Relaxed surfaces of Ag4CdGe2S7 (Cc)

Miller indices refer to the conventional cell with roughly a = 17.4 Å, b = 6.8 Å, c = 10.5 Å, beta = 92.8°. A slab's termination, or an adsorbate's site, needn't be the most stable one. Unless it was free, the lattice is the bulk crystal's, which may come from another functional.

A (11-1) slab (16 Ag, 4 Cd, 8 Ge and 28 S atoms), relaxed in r2SCAN+rVV10 with the first 20 atoms held:
56
Lattice="9.3614 0 0 -2.9948 12.1669 0 0 0 25.417" pbc="T T F"
Ge 4.97 4.727 11.192
Cd -0.635 5.308 11.271
S 3.281 3.126 11.459
S 6.874 3.61 11.477
Ag 4.105 0.799 12.038
Cd -2.541 11.92 12.186
S 4.999 10.182 12.323
S -0.248 10.851 12.258
Ag 6.37 8.011 12.374
Ag 2.331 7.24 12.656
S 4.647 6.216 12.761
S 0.743 5.421 13.391
Ag 2.039 3.171 13.712
Ag 7.187 2.807 13.896
S 0.167 1.506 14.027
S 5.534 0.922 14.127
Ag 3.699 10.955 14.487
Ag 0.14 9.774 14.612
S -1.622 7.966 14.679
S 2.431 8.795 14.676
S 2.911 2.216 7.678
Ag 4.345 4.028 7.984
S -0.137 10.248 8.42
S 4.69 9.919 8.491
Ag 3.971 0.266 8.729
Ag -2.465 10.939 8.738
S 0.79 4.734 9.233
S 5.006 5.86 9.279
Ag 6.134 8.209 9.42
Ge 1.932 2.869 9.557
Ag 2.547 6.415 9.668
S 0.641 1.091 9.983
Ag 7.726 1.679 10.241
S 5.838 0.176 10.299
Ge 3.778 10.371 10.432
Ge 0.068 9.545 10.467
S -1.189 7.698 10.628
S 2.18 8.705 10.651
Ag 4.788 5.587 15.131
Ge -0.525 6.07 15.113
S 7.185 4.664 15.602
S 3.531 3.412 15.658
Ge 4.282 1.374 15.899
Ge 0.645 0.484 15.974
S -0.264 11.836 16.111
Cd 5.808 8.459 16.166
S 5.572 10.956 16.318
Ge 2.343 7.983 16.749
Cd 7.4 2.527 16.914
Ag 1.443 3.917 16.864
S 0.708 6.277 16.961
S 4.256 6.882 17.198
Ag 3.254 11.132 17.425
S 0.304 1.867 17.667
S 5.442 1.329 17.787
S 1.772 9.394 18.232

A (010) slab (32 Ag, 8 Cd, 16 Ge and 56 S atoms), relaxed in r2SCAN+rVV10 with the first 56 atoms held:
112
Lattice="10.5525 0 0 0.9877 17.4333 0 0 0 30.5246" pbc="T T F"
Ag 5.282 0.006 12.631
S 3.639 1.911 12.727
S 5.464 11.558 12.899
S 8.611 14.266 12.872
S 7.021 4.261 13.04
Ag 0.684 4.768 13.016
Cd 3.913 7.461 13.007
S 2.453 9.516 13.049
Ge 3.096 14.804 13.033
Ge 8.437 2.397 13.119
S 9.749 6.804 13.169
Ag 10.46 12.58 13.19
Ag 7.339 9.935 13.296
S 1.564 16.374 13.347
S 6.346 7.657 13.8
Ag 1.569 1.219 13.85
Ag 4.69 3.863 13.956
Ge 3.655 11.114 14.028
S 4.967 15.52 13.977
S 7.236 0.799 14.097
Ge 7.878 6.088 14.113
S 2.238 12.978 14.106
Ag 6.454 13.484 14.131
Cd 9.683 16.177 14.14
S 10.246 2.841 14.248
S 2.84 5.55 14.275
S 9.41 10.628 14.419
Ag 0.5 8.723 14.516
Ag 5.776 8.723 16.009
S 4.133 10.628 16.106
S 8.117 5.55 16.25
S 4.97 2.841 16.277
S 1.959 0.799 16.427
Ge 2.602 6.088 16.411
S 7.514 12.978 16.419
Ag 1.178 13.484 16.394
Cd 4.406 16.177 16.385
Ge 8.931 11.114 16.497
S 10.243 15.52 16.547
Ag 9.966 3.863 16.568
Ag 6.845 1.219 16.675
S 1.07 7.657 16.725
Ag 2.063 9.935 17.228
S 6.84 16.374 17.178
Ag 5.184 12.58 17.334
Ge 3.161 2.397 17.406
S 4.473 6.804 17.355
S 1.744 4.261 17.484
Ag 5.96 4.768 17.509
Cd 9.189 7.461 17.518
S 7.73 9.516 17.475
Ge 8.372 14.804 17.491
S 10.74 11.558 17.626
S 3.334 14.266 17.653
S 8.916 1.911 17.797
Ag 0.006 0.006 17.894
S 2.703 5.914 7.393
S 9.354 10.913 7.474
Ag 4.2 4.211 7.96
Ag 10.596 9.04 8.181
Ge 2.499 6.044 9.53
Ge 8.889 11.294 9.541
S 7.582 13.209 9.492
S 1.95 0.859 9.622
S 5.052 2.791 9.636
S 0.624 7.34 9.76
S 10.237 15.767 9.771
S 6.88 16.438 10.323
Ag 6.916 1.209 10.404
Ag 0.985 13.816 10.37
Cd 4.399 16.518 10.386
S 4.283 6.908 10.569
S 7.533 9.804 10.554
Ge 3.087 2.47 10.651
S 1.649 4.229 10.676
Ge 8.495 14.894 10.706
Ag 1.325 9.442 10.796
S 10.704 11.586 10.832
Ag 5.609 12.979 10.895
S 3.43 14.256 10.906
S 9.007 2.203 11.031
Ag 5.465 4.808 11.12
Ag 10.499 0.182 11.178
Cd 9.173 8.172 11.206
Ag 5.223 0.182 19.346
Cd 3.896 8.172 19.319
Ag 10.741 4.808 19.405
S 3.731 2.203 19.493
Ag 10.885 12.979 19.629
S 8.706 14.256 19.619
Ag 6.601 9.442 19.728
S 5.428 11.586 19.693
S 6.925 4.229 19.849
Ge 3.219 14.894 19.819
Ge 8.363 2.47 19.873
S 9.559 6.908 19.955
S 2.257 9.804 19.97
Ag 1.64 1.209 20.121
Cd 9.676 16.518 20.139
Ag 6.261 13.816 20.155
S 1.604 16.438 20.202
S 5.9 7.34 20.765
S 4.961 15.767 20.754
S 7.226 0.859 20.902
S 10.328 2.791 20.889
Ge 7.776 6.044 20.994
Ge 3.613 11.294 20.984
S 2.306 13.209 21.033
Ag 5.319 9.04 22.343
Ag 9.476 4.211 22.565
S 7.979 5.914 23.132
S 4.077 10.913 23.051

A (11-1) slab (16 Ag, 4 Cd, 8 Ge and 28 S atoms), relaxed in r2SCAN+rVV10 with the first 22 atoms held:
56
Lattice="9.3614 0 0 -2.9948 12.1669 0 0 0 24.6819" pbc="T T F"
Ge 4.97 4.727 10.457
Cd -0.635 5.308 10.536
S 3.281 3.126 10.724
S 6.874 3.61 10.741
Ag 4.105 0.799 11.303
S -0.248 10.851 11.523
Cd -2.541 11.92 11.451
Ag 6.37 8.011 11.639
S 4.999 10.182 11.588
Ag 2.331 7.24 11.921
S 4.647 6.216 12.026
S 0.743 5.421 12.656
Ag 2.039 3.171 12.977
Ag 7.187 2.807 13.161
S 0.167 1.506 13.292
S 5.534 0.922 13.392
Ag 3.699 10.955 13.752
S -1.622 7.966 13.944
S 2.431 8.795 13.941
Ag 0.14 9.774 13.877
Ag 4.996 5.13 14.199
Ge -0.516 6.091 14.352
S 3.214 2.52 7.113
S -0.235 10.135 7.685
Ag 3.511 0.252 7.794
S 4.949 9.923 7.892
Ag -2.384 11.313 8.217
S 4.899 5.482 8.429
S 0.793 4.836 8.521
Ag 5.717 7.761 8.7
Ge 1.987 3 8.771
Ag 2.638 6.46 8.877
S 5.663 0.089 9.398
S 0.546 1.338 9.421
Ag 7.52 1.607 9.383
Ge 3.757 10.385 9.644
Ge 0.016 9.475 9.73
S -1.301 7.677 9.851
S 2.173 8.685 9.903
Cd 5.332 8.41 14.533
S 3.445 3.388 15.033
S 7.291 4.623 14.985
Ge 4.301 1.404 15.146
S -0.355 11.94 15.15
Ge 0.471 0.48 15.223
S 5.678 10.801 15.63
Ge 2.463 7.769 15.951
Cd 7.349 2.459 16.219
Ag 1.318 3.882 16.189
S 0.704 6.288 16.242
S 4.404 6.79 16.186
Ag 0.534 10.406 16.708
Ag 3.423 11.084 16.701
S 0.248 1.785 16.993
S 5.402 1.211 17.07
S 2.209 9.095 17.706

A (001) slab (8 Ag, 2 Cd, 4 Ge and 14 S atoms), relaxed in r2SCAN+rVV10 with the first 12 atoms held:
28
Lattice="6.7563 0 0 -3.3781 8.7306 0 0 0 25.3432" pbc="T T F"
Cd 4.501 1.061 10.679
S -2.535 6.617 10.72
S 2.093 1.685 11.275
Ag -1.306 4.608 11.659
S 1.015 5.613 11.996
Ag -2.631 8.426 12.468
Ag 2.246 3.633 12.875
S 5.294 0.727 13.097
S 4.534 4.079 13.963
Ag 1.412 7.127 13.96
S -1.165 7.523 14.373
Ge 5.607 2.207 14.716
S 1.542 1.29 7.66
Ag 6.248 0.142 8.056
S 2.294 4.375 8.716
Ag -1.421 7.953 9.022
S 1.093 7.729 9.127
Ge 1.149 2.583 9.426
S -1.005 3.034 9.701
Ge 2.158 6.034 10.183
S 0.97 2.791 15.081
Cd 2.462 0.887 15.581
Ge -2.222 5.946 15.56
S 2.576 6.681 16.108
Ag 0.94 4.919 16.273
S 4.708 1.319 16.586
Ag 4.907 3.477 17.503
S -1.109 5.7 17.461

A (100) slab (16 Ag, 4 Cd, 8 Ge and 28 S atoms), relaxed in r2SCAN+rVV10 with the first 26 atoms held:
56
Lattice="6.7563 0 0 0 10.5525 0 0 0 30.7677" pbc="T T F"
S 2.363 0.307 12.016
S 4.393 5.583 12.016
Ge 1.235 2.115 12.46
Ge 5.522 7.391 12.46
S 5.913 1.637 12.946
S 0.843 6.913 12.946
Ag 4.79 3.707 13.638
Ag 1.966 8.983 13.638
S 2.213 3.317 14.058
S 4.543 8.593 14.058
Ag 0.747 5.27 14.851
Ag 6.01 10.547 14.851
S 5.294 4.7 15.917
S 1.463 9.977 15.917
Cd 2.255 1.858 16.113
Cd 4.501 7.134 16.113
S 4.663 1.297 16.77
S 2.093 6.573 16.77
Ge 5.607 3.168 17.486
Ge 1.149 8.444 17.486
S 0.988 2.93 18.024
S 5.769 8.206 18.024
Ag 2.246 5.086 18.806
Ag 4.51 10.363 18.806
S 4.534 4.026 19.313
S 2.222 9.302 19.313
S 1.981 4.063 7.064
S 4.775 9.339 7.064
S 1.414 0.713 8.007
S 5.343 5.99 8.007
Cd 5.688 0.802 8.106
Cd 1.068 6.079 8.106
Ge 2.218 2.647 8.674
Ge 4.538 7.923 8.674
S 4.359 2.48 9.35
S 2.398 7.756 9.35
Ag 5.68 4.631 10.086
Ag 1.077 9.908 10.086
S 1.171 3.499 10.59
S 5.586 8.776 10.59
Ag 4.678 0.565 10.971
Ag 2.078 5.842 10.971
Ag 1.167 1.024 19.677
Ag 5.589 6.3 19.677
S 5.582 0.812 20.775
S 1.174 6.089 20.775
Ge 4.532 2.662 21.256
Ge 2.224 7.938 21.256
S 2.351 2.467 21.545
S 4.406 7.743 21.545
Ag 0.738 4.215 22.318
Ag 6.018 9.492 22.318
Ag 2.04 0.375 22.532
Ag 4.717 5.651 22.532
S 5.326 3.472 23.16
S 1.431 8.748 23.16
